Relaxed point defects in GeSi2O6 (C2/c)

Each is one defect in a periodic cell, named by the atoms that it adds and removes. Nearby atoms may have rearranged, and its site needn't be the most stable one. Unless it was free, the lattice is the bulk crystal's, which may come from another functional.

One Si vacancy (Ge12O72Si23, charge -4), loosely relaxed in r2SCAN:
107
Lattice="1.7988 -8.4532 -4.9356 -1.0771 4.2266 -9.8736 11.148 0 -4.9309" pbc="T T T"
Ge 11.531 -3.655 -18.467
O 7.689 -4.166 -17.484
O 11.684 -3.721 -16.497
O 7.178 -1.935 -16.225
Si 7.69 -3.434 -16.048
Ge 10.47 -5.032 -15.948
O 9.238 -3.586 -15.455
O 6.715 -4.213 -15.043
O 3.977 -4.261 -14.639
O 8.635 0.125 -14.577
O 6.175 -0.6 -14.167
O 10.825 -4.898 -14.097
O 11 -2.304 -13.784
O 6.257 1.955 -13.759
Si 6.792 -4.954 -13.615
Si 7.72 -0.72 -13.563
Si 6.784 3.447 -13.583
Si 2.98 -4.912 -13.523
Ge 4.833 0.806 -13.508
Ge 9.584 -3.426 -13.437
O 8.197 -2.228 -13.45
O 2.089 -3.161 -13.278
O 8.343 -4.86 -13.107
O 3.731 -0.53 -13.029
O 8.343 3.55 -12.989
O 5.838 -4.166 -12.578
O 0.917 -0.309 -12.468
O 10.546 -0.058 -12.501
O 7.74 0.009 -12.135
O 3.133 -4.753 -11.901
O 9.868 -3.586 -11.67
O 5.272 0.732 -11.602
O 0.734 2.148 -11.535
Si 2.199 -3.566 -11.251
O 5.443 -1.894 -11.314
Ge 3.97 -0.841 -11.281
O 10.001 2.202 -11.29
O 10.153 -6.175 -11.227
Si 5.892 -3.417 -11.156
Si 1.157 0.639 -11.186
O 7.346 -6.057 -11.077
Si 10.545 0.728 -11.116
Si 6.817 0.774 -11.061
Ge 8.839 -4.931 -10.996
O 2.734 -2.088 -10.901
O 7.274 2.295 -10.887
O 2.728 0.546 -10.65
O 7.415 -3.449 -10.588
O 12.216 -7.894 -10.519
O 4.984 -4.193 -10.075
O 9.651 -0.077 -10.066
O 0.262 0.016 -10.007
O 2.147 -4.193 -9.691
O 6.889 0.002 -9.658
O 11.557 -4.074 -9.548
O -0.348 3.216 -9.309
O 8.879 -4.84 -9.196
O 4.36 -0.584 -9.249
O 4.525 1.982 -8.903
O 4.438 -6.412 -8.799
Ge 3.123 0.86 -8.758
Ge 7.814 -3.462 -8.705
O 9.166 -2.259 -8.747
Si 1.256 -4.984 -8.639
Si 4.933 -4.899 -8.649
Si 0.329 -0.805 -8.638
Si 5.909 -0.77 -8.637
Si 9.661 -0.772 -8.63
O 1.737 1.964 -8.648
O 1.696 -6.53 -8.482
O 11.525 -6.461 -8.472
O 6.402 -2.276 -8.419
Si 11.698 -4.896 -8.182
O 1.908 -0.591 -8.099
O 6.465 -4.842 -8.02
O 4.031 -4.071 -7.613
O 8.806 0.087 -7.586
O 1.254 -4.365 -7.175
O 5.956 0.016 -7.233
O 10.617 -4.402 -7.117
O 3.487 -7.873 -6.75
O 3.477 0.771 -6.785
O 8.11 -3.614 -6.736
O 3.837 -1.715 -6.437
Ge 6.862 -5.012 -6.157
Si 9.678 -3.51 -6.192
Si 4.093 -3.291 -6.206
Ge 2.337 -0.685 -6.226
Si 5.067 0.892 -6.225
Si 5.037 -7.665 -6.124
O 10.148 -1.983 -6.146
Si 8.841 0.789 -6.145
O 1.088 -1.965 -6.028
O 5.452 -6.141 -5.943
Si 1.32 -3.548 -5.808
O 5.587 -3.588 -5.565
O 0.976 0.64 -5.621
O 2.863 -3.809 -5.308
O 7.91 -0.04 -5.126
O 5.077 0.224 -4.759
O 2.631 -0.511 -4.304
Si 4.196 -0.618 -3.713
Ge 1.315 0.827 -3.715
O 4.635 -2.126 -3.563
O 0.111 -0.64 -3.179
O 4.188 0.108 -2.291
Ge 0.464 -0.925 -1.291

One Ge vacancy (Ge11O72Si24, charge -4), loosely relaxed in r2SCAN:
107
Lattice="1.7988 -8.4532 -4.9356 -1.0771 4.2266 -9.8736 11.148 0 -4.9309" pbc="T T T"
O 7.661 -4.268 -17.469
O 11.691 -3.504 -16.364
O 7.205 -1.949 -16.254
Ge 10.591 -4.932 -16.159
Si 7.713 -3.458 -16.094
O 9.238 -3.556 -15.451
O 6.778 -4.215 -15.012
O 4.047 -4.286 -14.617
O 8.693 0.017 -14.632
O 10.867 -4.806 -14.084
O 6.217 -0.615 -14.146
O 2.118 -2.456 -13.755
O 6.311 1.966 -13.787
O 10.994 -2.224 -13.709
Si 3.015 -4.976 -13.558
Si 6.794 -4.958 -13.601
Ge 9.641 -3.42 -13.59
Si 2.22 -0.933 -13.604
Si 6.893 3.489 -13.59
Si 7.778 -0.73 -13.55
Ge 4.951 0.867 -13.54
O 8.252 -2.242 -13.338
O 8.35 -4.82 -12.999
O 3.782 -0.532 -12.976
O 8.344 3.336 -12.944
O 5.865 -4.17 -12.555
O 1.277 -0.133 -12.537
O 10.569 0.084 -12.543
O 7.784 0.053 -12.154
O 3.056 -4.331 -12.084
O 9.974 -3.601 -11.66
O 5.326 0.705 -11.626
O 0.714 2.234 -11.499
O 10.062 -6.208 -11.322
O 5.458 -1.909 -11.283
Si 1.222 0.755 -11.212
O 10.181 2.323 -11.201
Ge 8.73 -5.031 -11.113
Si 2.111 -3.446 -11.112
Si 5.89 -3.436 -11.134
Ge 4.046 -0.774 -11.112
Si 6.903 0.837 -11.054
Si 10.591 0.802 -11.109
O 7.288 -6.14 -10.956
Si 11.536 -3.524 -11.029
O 2.716 -1.955 -10.894
O 12.235 -7.802 -10.782
O 7.412 2.304 -10.751
O 7.45 -3.556 -10.565
O 2.794 0.656 -10.548
O 4.994 -4.226 -10.068
O 0.33 0.024 -10.079
O 9.652 -0.02 -10.102
O 6.889 -0.011 -9.688
O 11.496 -4.314 -9.648
O 2.265 -4.146 -9.626
O -0.221 3.296 -9.29
O 8.988 -4.802 -9.239
O 4.398 -0.6 -9.203
O 9.191 -2.243 -8.853
O 4.511 -6.49 -8.842
O 4.563 1.963 -8.816
Si 4.978 -4.977 -8.657
Ge 7.826 -3.402 -8.66
Si 0.328 -0.715 -8.666
Si 10.556 -5.179 -8.619
Si 1.295 -4.942 -8.633
Si 5.968 -0.751 -8.62
Si 9.672 -0.721 -8.649
Ge 3.14 0.836 -8.642
O 10.693 -6.706 -8.539
O 1.76 -6.471 -8.493
O 6.409 -2.279 -8.446
O 1.809 1.966 -8.382
O 6.54 -4.848 -8.062
O 1.892 -0.633 -8.056
O 4.084 -4.2 -7.579
O 8.701 0.043 -7.64
O 10.625 -4.341 -7.228
O 1.329 -4.247 -7.177
O 5.968 -0.018 -7.202
O 3.53 -7.823 -6.753
O 8.158 -3.606 -6.756
O 3.502 0.615 -6.737
O 3.629 -1.957 -6.338
Ge 6.914 -5.015 -6.161
Si 9.75 -3.495 -6.198
Si 5.06 0.783 -6.156
Si 8.87 0.754 -6.156
Si 5.046 -7.675 -6.1
Si 4.09 -3.481 -6.148
O 10.182 -1.98 -6.108
Ge 2.229 -0.817 -6.149
O 5.526 -6.154 -5.941
O 0.869 -1.998 -5.922
O 5.669 -3.58 -5.588
O 1.01 0.608 -5.602
O 7.903 -0.132 -5.203
O 3.196 -4.258 -5.088
O 5.088 0.079 -4.724
O 2.617 -0.602 -4.269
Si 4.173 -0.703 -3.66
Ge 1.316 0.796 -3.667
O 4.625 -2.22 -3.501
O 0.105 -0.611 -3.204
O 4.2 0.061 -2.261
Ge 0.403 -0.769 -1.14

One Ge vacancy (Ge11O72Si24, charge -3, atomic moments summing to 0.8 μB), loosely relaxed in r2SCAN:
107
Lattice="1.7988 -8.4532 -4.9356 -1.0771 4.2266 -9.8736 11.148 0 -4.9309" pbc="T T T"
O 7.682 -4.241 -17.481
O 11.679 -3.508 -16.353
O 7.211 -1.958 -16.249
Ge 10.582 -4.946 -16.141
Si 7.704 -3.472 -16.081
O 9.233 -3.564 -15.448
O 6.769 -4.237 -15.012
O 4.023 -4.253 -14.605
O 8.685 0.011 -14.626
O 10.864 -4.815 -14.089
O 6.206 -0.625 -14.145
O 1.971 -2.384 -13.772
O 6.305 1.958 -13.81
O 10.993 -2.226 -13.706
Si 3.015 -5.001 -13.563
Si 6.798 -4.978 -13.599
Ge 9.638 -3.42 -13.592
Si 2.188 -0.83 -13.596
Ge 4.953 0.84 -13.556
Si 6.89 3.459 -13.583
Si 7.77 -0.743 -13.546
O 8.24 -2.257 -13.342
O 8.357 -4.837 -13.001
O 3.754 -0.576 -12.99
O 8.343 3.364 -12.937
O 5.874 -4.192 -12.548
O 1.24 -0.083 -12.53
O 10.569 0.086 -12.538
O 7.778 0.043 -12.154
O 3.039 -4.271 -12.129
O 9.97 -3.6 -11.663
O 5.313 0.675 -11.648
O 0.722 2.255 -11.469
O 10.1 -6.195 -11.293
O 5.451 -1.926 -11.29
Si 1.219 0.776 -11.179
O 10.176 2.318 -11.193
Ge 8.738 -5.041 -11.123
Si 2.098 -3.454 -11.095
Si 5.895 -3.451 -11.132
Si 11.538 -3.489 -11.064
Ge 4.042 -0.792 -11.103
Si 6.89 0.823 -11.059
Si 10.591 0.797 -11.101
O 7.312 -6.158 -10.936
O 2.685 -1.95 -10.92
O 12.244 -7.784 -10.79
O 7.387 2.298 -10.77
O 7.458 -3.582 -10.553
O 2.795 0.65 -10.545
O 4.991 -4.238 -10.071
O 0.322 0.027 -10.069
O 9.655 -0.032 -10.095
O 11.527 -4.239 -9.655
O 6.88 -0.017 -9.692
O 2.273 -4.168 -9.63
O -0.229 3.326 -9.285
O 9.018 -4.829 -9.227
O 4.394 -0.617 -9.201
O 4.524 -6.506 -8.843
O 9.198 -2.267 -8.845
O 4.566 1.944 -8.817
Si 4.983 -4.992 -8.663
Ge 7.818 -3.411 -8.653
Si 0.327 -0.716 -8.657
Si 10.588 -5.054 -8.626
Si 1.294 -4.956 -8.635
Si 5.967 -0.761 -8.618
Si 9.677 -0.741 -8.649
Ge 3.145 0.822 -8.635
O 10.843 -6.611 -8.526
O 1.758 -6.482 -8.483
O 6.407 -2.288 -8.445
O 1.814 1.962 -8.377
O 6.551 -4.858 -8.07
O 1.897 -0.629 -8.061
O 4.087 -4.216 -7.584
O 8.694 0.018 -7.639
O 10.645 -4.297 -7.209
O 1.329 -4.241 -7.189
O 5.977 -0.026 -7.202
O 3.535 -7.825 -6.759
O 8.159 -3.616 -6.753
O 3.51 0.618 -6.733
O 3.636 -1.949 -6.358
Ge 6.914 -5.031 -6.166
Si 4.094 -3.469 -6.171
Si 9.739 -3.475 -6.175
Ge 2.239 -0.804 -6.155
Si 8.883 0.749 -6.181
Si 5.057 -7.694 -6.121
O 10.166 -1.959 -6.083
Si 5.071 0.768 -6.149
O 0.865 -1.969 -5.954
O 5.526 -6.17 -5.95
O 5.664 -3.598 -5.593
O 1.013 0.614 -5.597
O 7.925 -0.057 -5.151
O 3.177 -4.223 -5.104
O 5.095 0.045 -4.727
O 2.617 -0.618 -4.271
Si 4.173 -0.733 -3.668
Ge 1.319 0.792 -3.67
O 4.623 -2.255 -3.506
O 0.105 -0.623 -3.191
O 4.211 0.025 -2.263
Ge 0.404 -0.762 -1.142

One interstitial Si atom (Ge12O72Si25, charge +4), loosely relaxed in r2SCAN:
109
Lattice="1.7988 -8.4532 -4.9356 -1.0771 4.2266 -9.8736 11.148 0 -4.9309" pbc="T T T"
Ge 11.514 -3.472 -18.575
O 7.755 -4.112 -17.513
O 7.042 -1.862 -16.316
Si 7.645 -3.305 -16.16
Ge 10.649 -5.11 -16.145
O 9.258 -2.871 -15.659
Si 9.918 -1.345 -15.407
O 7.015 -4.162 -14.98
O 8.741 -0.277 -14.73
O 4.065 -4.31 -14.614
O 10.792 -4.678 -14.213
O 6.187 -0.583 -14.116
O 10.709 -2.046 -13.981
O 1.777 -2.367 -13.805
O 6.34 1.972 -13.746
Si 3.12 -5.097 -13.58
Si 6.809 -4.95 -13.601
Si 2.169 -0.826 -13.619
Si 6.827 3.484 -13.613
Ge 4.909 0.88 -13.531
Ge 9.539 -3.483 -13.354
Si 7.668 -0.783 -13.449
O 8.192 -2.277 -13.223
O 3.711 -0.599 -13.001
O 8.427 3.584 -13.036
O 8.383 -4.883 -12.934
O 10.592 0.093 -12.561
O 5.923 -4.156 -12.536
O 1.159 -0.153 -12.541
O 7.833 0.179 -12.189
O 3.124 -4.449 -12.12
O 0.672 -3.647 -11.688
O 5.297 0.691 -11.668
O 9.979 -3.55 -11.589
O 5.567 -1.868 -11.321
O 0.743 2.182 -11.306
O 10.149 -6.144 -11.216
Si 1.272 0.706 -11.209
Si 2.285 -3.56 -11.09
Si 5.941 -3.415 -11.117
Ge 4.099 -0.836 -11.127
Si 6.854 0.915 -11.106
O 10.131 2.166 -11.123
Ge 8.678 -5.104 -11.003
Si 11.566 -3.454 -11.031
O 2.759 -2.045 -10.969
Si 10.584 0.639 -11.04
O 7.254 -6.154 -10.871
O 7.306 2.472 -10.94
O 12.177 -7.873 -10.562
O 2.766 0.52 -10.553
O 7.51 -3.608 -10.483
O 0.204 -0.252 -10.195
O 4.957 -4.126 -10.069
O 9.697 -0.326 -10.108
O 6.93 0.178 -9.693
O 2.18 -4.237 -9.644
O 11.522 -4.072 -9.548
O 4.449 -0.58 -9.236
O -0.245 3.538 -9.234
O 9.062 -4.92 -9.126
O 4.51 2.013 -8.895
O 4.474 -6.436 -8.834
Si 10.644 -5.075 -8.674
Si 4.923 -4.911 -8.671
Ge 3.21 0.794 -8.669
Si 1.237 -5.021 -8.617
Ge 7.75 -3.426 -8.595
Si 9.715 -0.859 -8.594
Si 0.447 -0.695 -8.552
Si 6.032 -0.65 -8.648
O 1.69 1.788 -8.57
O 1.656 -6.561 -8.461
O 11.23 -6.523 -8.463
O 9.325 -2.444 -8.458
O 6.506 -2.163 -8.489
O 1.983 -0.709 -8.117
O 6.484 -4.77 -8.042
O 4.021 -4.151 -7.587
O 8.781 0.036 -7.644
O 1.222 -4.307 -7.187
O 6.01 0.086 -7.23
O 10.604 -4.601 -7.004
O 3.489 0.634 -6.757
O 3.508 -7.868 -6.724
O 8.061 -3.58 -6.662
Si 9.605 -3.394 -6.253
O 3.663 -1.903 -6.293
Si 4.059 -3.439 -6.16
Si 8.805 0.761 -6.215
Si 5.062 -7.69 -6.106
Ge 6.753 -4.997 -6.123
O 0.866 -1.921 -6.136
Ge 2.296 -0.779 -6.102
Si 5.056 0.76 -6.138
O 5.4 -6.144 -5.872
O 10.292 -2.053 -5.868
O 5.626 -3.568 -5.552
O 1.006 0.587 -5.568
O 7.899 -0.035 -5.166
O 3.127 -4.226 -5.113
O 5.102 -0.004 -4.74
O 2.602 -0.587 -4.219
Ge 1.346 0.834 -3.67
Si 4.181 -0.714 -3.639
O 4.587 -2.247 -3.431
O 0.122 -0.678 -3.099
O 4.244 0.098 -2.255
Ge 0.49 -0.826 -1.244

One interstitial Si atom (Ge12O72Si25, charge +3, atomic moments summing to 0.9 μB), loosely relaxed in r2SCAN:
109
Lattice="1.7988 -8.4532 -4.9356 -1.0771 4.2266 -9.8736 11.148 0 -4.9309" pbc="T T T"
Ge 11.512 -3.477 -18.554
O 7.722 -4.114 -17.503
O 6.998 -1.873 -16.301
Si 7.682 -3.283 -16.15
Ge 10.696 -5.154 -16.117
O 9.27 -2.785 -15.829
Si 9.936 -1.344 -15.431
O 7.088 -4.142 -14.931
O 8.738 -0.281 -14.737
O 4.072 -4.304 -14.623
O 10.91 -4.891 -14.29
O 10.805 -2.016 -14.117
O 6.177 -0.547 -14.115
O 1.775 -2.365 -13.794
O 6.316 1.987 -13.736
Si 3.126 -5.081 -13.579
Si 6.786 -4.948 -13.571
Si 2.168 -0.827 -13.613
Si 6.824 3.491 -13.584
Ge 4.905 0.878 -13.527
Si 7.663 -0.75 -13.438
Ge 9.409 -3.532 -13.316
O 8.109 -2.227 -13.112
O 3.714 -0.608 -12.999
O 8.426 3.594 -13.017
O 8.283 -4.985 -12.799
O 10.59 -0.015 -12.565
O 5.885 -4.143 -12.522
O 1.171 -0.126 -12.544
O 7.832 0.25 -12.208
O 3.151 -4.411 -12.132
O 0.699 -3.661 -11.696
O 5.291 0.695 -11.663
O 9.919 -3.593 -11.522
O 5.557 -1.855 -11.299
O 10.185 2.124 -11.295
O 0.79 2.245 -11.349
O 10.129 -6.161 -11.156
Si 1.284 0.755 -11.225
Si 2.296 -3.551 -11.087
Si 11.526 -3.489 -11.058
Si 5.93 -3.4 -11.104
Ge 4.091 -0.82 -11.117
Si 10.598 0.607 -11.082
Si 6.849 0.94 -11.108
O 2.751 -2.028 -10.957
O 7.301 2.488 -10.956
Ge 8.646 -5.132 -10.941
O 7.226 -6.187 -10.714
O 12.182 -7.874 -10.554
O 2.772 0.542 -10.556
O 7.481 -3.606 -10.449
O 0.198 -0.109 -10.213
O 4.947 -4.111 -10.053
O 9.694 -0.294 -10.103
O 6.93 0.189 -9.701
O 2.245 -4.247 -9.649
O 11.533 -4.082 -9.559
O 4.45 -0.562 -9.227
O -0.235 3.545 -9.239
O 9.056 -4.903 -9.085
O 4.521 -6.46 -8.861
O 4.458 2.036 -8.917
Si 1.269 -5.052 -8.657
Si 10.649 -5.066 -8.673
Si 4.929 -4.926 -8.674
Ge 3.195 0.797 -8.658
Ge 7.745 -3.4 -8.578
Si 9.717 -0.837 -8.595
Si 0.46 -0.683 -8.629
Si 6.032 -0.619 -8.64
O 1.682 1.803 -8.557
O 1.725 -6.582 -8.482
O 11.24 -6.512 -8.484
O 9.316 -2.417 -8.467
O 6.507 -2.128 -8.448
O 1.986 -0.694 -8.138
O 6.478 -4.745 -8.028
O 4.009 -4.202 -7.58
O 8.79 0.056 -7.635
O 1.187 -4.337 -7.219
O 6.011 0.154 -7.239
O 10.624 -4.562 -7.018
O 3.513 -7.849 -6.733
O 8.072 -3.568 -6.653
O 3.488 0.618 -6.748
O 3.648 -1.931 -6.327
Si 4.046 -3.462 -6.169
Si 9.62 -3.393 -6.246
Si 8.806 0.757 -6.192
Si 5.064 -7.684 -6.114
Ge 6.744 -4.985 -6.115
O 0.863 -1.963 -6.14
Ge 2.278 -0.814 -6.126
Si 5.045 0.749 -6.108
O 5.391 -6.138 -5.873
O 10.312 -2.05 -5.871
O 5.613 -3.559 -5.556
O 1.018 0.552 -5.594
O 7.909 -0.063 -5.155
O 3.125 -4.242 -5.114
O 5.109 -0.101 -4.76
O 2.603 -0.613 -4.23
Ge 1.38 0.815 -3.691
Si 4.174 -0.744 -3.634
O 4.559 -2.278 -3.406
O 0.127 -0.68 -3.103
O 4.238 0.094 -2.266
Ge 0.498 -0.81 -1.25

One interstitial Ge atom (Ge13O72Si24, charge +4), loosely relaxed in r2SCAN:
109
Lattice="1.7988 -8.4532 -4.9356 -1.0771 4.2266 -9.8736 11.148 0 -4.9309" pbc="T T T"
Ge 11.42 -3.334 -18.514
O 7.815 -4.051 -17.477
O 11.719 -3.692 -16.647
O 7.316 -1.817 -16.117
Si 7.717 -3.371 -16.029
Ge 10.425 -4.962 -15.894
O 9.287 -3.524 -15.411
O 6.783 -4.18 -15.011
O 3.901 -4.227 -14.629
O 8.634 0.333 -14.393
O 10.877 -4.882 -14.106
O 6.172 -0.587 -14.103
O 1.745 -2.385 -13.754
O 10.991 -2.247 -13.727
O 6.212 1.987 -13.747
Si 6.678 3.492 -13.66
Si 6.813 -4.977 -13.613
Si 2.152 -0.817 -13.606
Ge 4.858 0.797 -13.556
Ge 9.591 1.902 -13.578
Si 3.187 -5.05 -13.486
Ge 9.595 -3.384 -13.485
O 8.259 -2.173 -13.352
Si 7.664 -0.721 -13.442
O 8.38 3.35 -13.169
O 8.377 -4.808 -12.996
O 3.701 -0.673 -13.002
O 10.591 0.286 -12.759
O 5.86 -4.239 -12.552
O 1.19 -0.076 -12.554
O 3.101 -4.289 -12.102
O 7.801 0.157 -12.11
O 5.264 0.634 -11.665
O 9.972 -3.576 -11.642
O 9.873 2.15 -11.611
O 0.813 2.282 -11.367
O 10.183 -6.133 -11.269
O 5.467 -1.943 -11.321
Si 1.28 0.752 -11.19
Ge 8.722 -5.05 -11.089
Si 2.177 -3.477 -11.08
Si 5.91 -3.474 -11.14
Si 11.542 -3.439 -11.058
Ge 4.051 -0.842 -11.105
Si 10.607 0.714 -11.133
Si 6.789 0.835 -11.031
O 7.356 -6.204 -10.908
O 2.614 -1.957 -10.92
O 7.237 2.375 -10.876
O 2.812 0.601 -10.554
O 12.21 -7.904 -10.505
O 7.489 -3.61 -10.548
O 9.678 -0.115 -10.157
O 4.987 -4.23 -10.073
O 0.288 0.048 -10.113
O 2.162 -4.24 -9.687
O 6.91 0.04 -9.657
O 11.552 -4.138 -9.613
O 9.068 -4.861 -9.183
O 4.415 -0.648 -9.216
O -0.301 3.294 -9.055
O 4.605 -6.52 -8.859
O 4.601 1.945 -8.88
Si 0.42 -0.777 -8.751
Si 5.031 -4.986 -8.671
Ge 7.802 -3.436 -8.657
O 9.251 -2.32 -8.696
Si 9.683 -0.785 -8.688
Ge 3.239 0.784 -8.659
Si 1.305 -5.001 -8.574
Si 10.628 -4.974 -8.607
Si 5.985 -0.771 -8.616
O 1.733 -6.552 -8.547
O 11.083 -6.521 -8.457
O 6.437 -2.293 -8.48
O 1.829 1.893 -8.425
O 1.923 -0.645 -8.105
O 6.595 -4.85 -8.046
O 4.064 -4.273 -7.614
O 8.833 0.054 -7.626
O 1.309 -4.266 -7.163
O 6.025 -0.038 -7.201
O 10.638 -4.307 -7.127
O 3.506 -7.804 -6.783
O 3.535 0.583 -6.753
O 8.148 -3.533 -6.682
O 3.632 -2.005 -6.356
Si 5.09 -7.705 -6.166
Si 4.081 -3.527 -6.2
Si 9.689 -3.486 -6.168
Ge 2.296 -0.835 -6.217
Si 8.816 0.791 -6.212
Ge 6.888 -5.01 -6.147
O 0.809 -1.881 -6.059
Si 5.103 0.723 -6.136
O 5.56 -6.202 -5.961
O 10.406 -2.046 -5.686
O 1.002 0.684 -5.678
O 5.648 -3.627 -5.59
O 3.167 -4.338 -5.157
O 7.881 -0.011 -5.191
O 5.13 -0.06 -4.728
O 2.577 -0.61 -4.318
Ge 1.406 0.845 -3.775
Si 4.139 -0.795 -3.696
O 4.512 -2.339 -3.508
O 0.108 -0.669 -3.179
O 4.194 -0.049 -2.279
Ge 0.552 -0.769 -1.386

One interstitial Ge atom (Ge13O72Si24, charge +2), loosely relaxed in r2SCAN:
109
Lattice="1.7988 -8.4532 -4.9356 -1.0771 4.2266 -9.8736 11.148 0 -4.9309" pbc="T T T"
Ge 11.439 -3.357 -18.512
O 7.705 -4.139 -17.48
O 11.777 -3.64 -16.62
O 7.254 -1.903 -16.182
Ge 10.498 -4.996 -15.976
Si 7.709 -3.43 -16.048
O 9.287 -3.572 -15.456
O 6.799 -4.234 -15.01
O 4.033 -4.184 -14.624
O 8.631 0.011 -14.644
O 10.883 -4.884 -14.135
O 6.16 -0.639 -14.131
O 1.688 -2.266 -13.77
O 11.051 -2.318 -13.791
O 6.343 1.959 -13.749
Si 6.82 -4.988 -13.599
Si 7.705 -0.797 -13.56
Si 2.128 -0.732 -13.583
Ge 4.935 0.81 -13.568
Ge 9.647 1.747 -13.599
Si 6.758 3.494 -13.608
Si 3.168 -4.957 -13.54
Ge 9.627 -3.424 -13.544
O 8.241 -2.274 -13.357
O 8.393 -4.85 -13.009
O 3.689 -0.618 -12.99
O 8.376 3.571 -13.026
O 5.89 -4.215 -12.549
O 1.186 -0.005 -12.504
O 10.611 -0.047 -12.5
O 7.823 0.081 -12.209
O 3.136 -4.207 -12.138
O 9.997 -3.591 -11.674
O 5.306 0.631 -11.683
O 10.046 2.178 -11.363
O 10.149 -6.158 -11.286
O 5.449 -1.937 -11.32
O 0.782 2.295 -11.277
Ge 8.729 -5.037 -11.115
Si 2.203 -3.457 -11.074
Si 5.909 -3.458 -11.139
Si 11.572 -3.477 -11.089
Ge 4.052 -0.809 -11.102
Si 1.24 0.77 -11.108
Si 6.863 0.783 -11.098
Si 10.619 0.684 -11.045
O 7.335 -6.162 -10.929
O 2.632 -1.932 -10.889
O 7.316 2.311 -10.92
O 7.488 -3.584 -10.554
O 12.172 -7.858 -10.533
O 2.798 0.63 -10.524
O 4.987 -4.227 -10.078
O 9.665 -0.126 -10.073
O 0.286 0.055 -10
O 2.211 -4.25 -9.689
O 11.575 -4.2 -9.662
O 6.923 0.003 -9.707
O 9.065 -4.865 -9.223
O 4.417 -0.617 -9.221
O -0.246 3.598 -9.192
O 4.569 -6.507 -8.843
O 4.565 1.946 -8.842
Si 5.008 -4.98 -8.67
Si 10.63 -5.004 -8.654
Ge 7.793 -3.435 -8.666
O 9.252 -2.342 -8.706
Si 0.411 -0.828 -8.651
Si 1.308 -5.023 -8.615
Si 5.986 -0.752 -8.637
Si 9.69 -0.809 -8.63
Ge 3.18 0.812 -8.638
O 1.742 -6.564 -8.523
O 11.081 -6.533 -8.48
O 6.43 -2.277 -8.471
O 1.765 1.956 -8.438
O 6.577 -4.858 -8.081
O 1.952 -0.644 -8.079
O 4.081 -4.226 -7.6
O 8.791 0.017 -7.602
O 1.33 -4.303 -7.195
O 10.662 -4.306 -7.21
O 6.019 0.007 -7.23
O 3.512 -7.811 -6.756
O 8.134 -3.586 -6.75
O 3.518 0.631 -6.742
O 3.7 -1.937 -6.369
Si 5.091 -7.674 -6.167
Ge 6.898 -5.021 -6.177
Si 4.118 -3.469 -6.192
Si 9.694 -3.507 -6.244
Ge 2.31 -0.823 -6.177
Si 5.093 0.764 -6.161
Si 8.793 0.772 -6.196
O 5.51 -6.148 -5.996
O 0.896 -1.953 -6.032
O 10.284 -2.021 -5.892
O 5.683 -3.596 -5.596
O 1.034 0.617 -5.6
O 7.873 -0.027 -5.159
O 3.178 -4.205 -5.119
O 5.122 0.008 -4.748
O 2.619 -0.631 -4.275
Si 4.193 -0.755 -3.689
Ge 1.399 0.81 -3.724
O 4.632 -2.278 -3.501
O 0.119 -0.665 -3.138
O 4.211 0.004 -2.282
Ge 0.499 -0.759 -1.302
